Relaxed point defects in Ga2Al4O9 (P3c1)

Each is one defect in a periodic cell, named by the atoms that it adds and removes. Nearby atoms may have rearranged, and its site needn't be the most stable one. Unless it was free, the lattice is the bulk crystal's, which may come from another functional.

One O vacancy (Al32Ga16O71), relaxed in HSE06:
119
Lattice="-9.6596 0 0 4.8298 -8.3655 0 0 0 13.1225" pbc="T T T"
Al -4.829 -5.565 0.22
Al -0.02 -5.594 0.216
Al -7.25 -1.392 0.218
Al -2.428 -1.382 0.218
O -1.648 -8.267 1.033
O 3.19 -8.244 1.023
O -3.918 -6.988 1.022
O 0.916 -6.986 1.034
O -1.691 -5.656 1.03
O 3.154 -5.628 1.048
O -4.076 -4.098 1.044
O 0.723 -4.081 1.007
O -6.377 -2.817 1.005
O -1.51 -2.797 1.03
O 0.726 -1.479 1.031
O -4.073 -1.446 0.967
Al 2.336 -4.152 1.817
Al -4.823 -8.351 1.904
Al -2.445 -4.16 1.906
Al -4.811 -0.09 1.902
Ga -2.388 -6.974 2.453
Ga 2.414 -6.971 2.453
Ga -0.021 -2.772 2.46
Ga -5.004 -3.129 2.817
O -0.66 -7.07 3.235
O -5.503 -7.031 3.232
O -3.196 -5.434 3.244
O 1.681 -5.381 3.222
O -0.933 -4.248 3.23
O -7.907 -2.89 3.22
O -3.102 -2.897 3.248
O -5.603 -1.283 3.238
O -0.794 -1.225 3.234
O -8.19 -0.06 3.231
O -3.352 -0.064 3.231
Al 0.011 -5.58 4.103
Al -7.232 -1.384 4.098
Al -2.429 -1.4 4.1
Al -4.78 -5.614 4.161
Ga -2.39 -4.174 4.673
Ga 2.399 -4.175 4.681
Ga -4.826 -0.004 4.661
Ga 0.001 -0.014 4.676
O 0.797 -6.793 5.429
O -6.262 -5.621 5.418
O -1.441 -5.643 5.444
O 0.67 -4.286 5.441
O -6.45 -2.628 5.436
O -1.622 -2.608 5.446
O -8.683 -1.467 5.436
O -3.86 -1.46 5.448
O -6.571 -0.109 5.444
O -1.742 -0.098 5.443
O -4.043 -6.811 5.456
O -4.142 -4.294 5.458
Al -2.401 -6.973 6.338
Al 2.42 -6.968 6.33
Al -4.82 -2.785 6.349
Al 0.004 -2.784 6.339
Al -4.817 -5.57 6.811
Al 0.004 -5.575 6.783
Al -7.241 -1.39 6.786
Al -2.409 -1.389 6.783
O -3.179 -8.259 7.588
O 1.651 -8.256 7.586
O -0.905 -6.99 7.584
O 3.921 -6.982 7.581
O -3.14 -5.659 7.592
O 1.69 -5.654 7.577
O -5.594 -4.078 7.591
O -0.762 -4.077 7.586
O -3.322 -2.804 7.59
O 1.509 -2.805 7.584
O -5.562 -1.477 7.587
O -0.728 -1.471 7.585
Al -4.827 -8.361 8.475
Al 0.003 -8.361 8.478
Al -7.244 -4.179 8.48
Al -2.407 -4.177 8.479
Ga -2.414 -6.968 9.036
Ga 2.413 -6.968 9.032
Ga -4.828 -2.784 9.042
Ga 0.003 -2.783 9.033
O -4.155 -7.055 9.792
O 0.676 -7.055 9.79
O -6.454 -5.418 9.793
O -1.624 -5.418 9.79
O -3.881 -4.246 9.79
O 0.949 -4.245 9.789
O -6.568 -2.876 9.792
O -1.735 -2.873 9.788
O -8.867 -1.232 9.789
O -4.04 -1.232 9.79
O -6.297 -0.062 9.793
O -1.465 -0.062 9.786
Al -4.832 -5.567 10.677
Al 0 -5.571 10.667
Al -7.245 -1.391 10.674
Al -2.417 -1.391 10.671
Ga 4.825 -8.356 11.237
Ga -7.235 -4.172 11.249
Ga -2.427 -4.174 11.244
Ga -4.832 -0.009 11.252
O -5.617 -6.789 12.009
O -0.785 -6.801 12.008
O -3.381 -5.645 12
O 1.448 -5.633 12.009
O -5.492 -4.279 12.013
O -0.679 -4.29 11.998
O -8.047 -2.613 11.995
O -3.198 -2.615 12.002
O -5.807 -1.461 12.007
O -0.969 -1.451 12.002
O -7.92 -0.102 12.006
O -3.072 -0.086 11.979
Al -2.423 -6.971 12.894
Al 2.408 -6.967 12.888
Al -0.019 -2.785 12.88
Al -4.824 -2.768 12.99
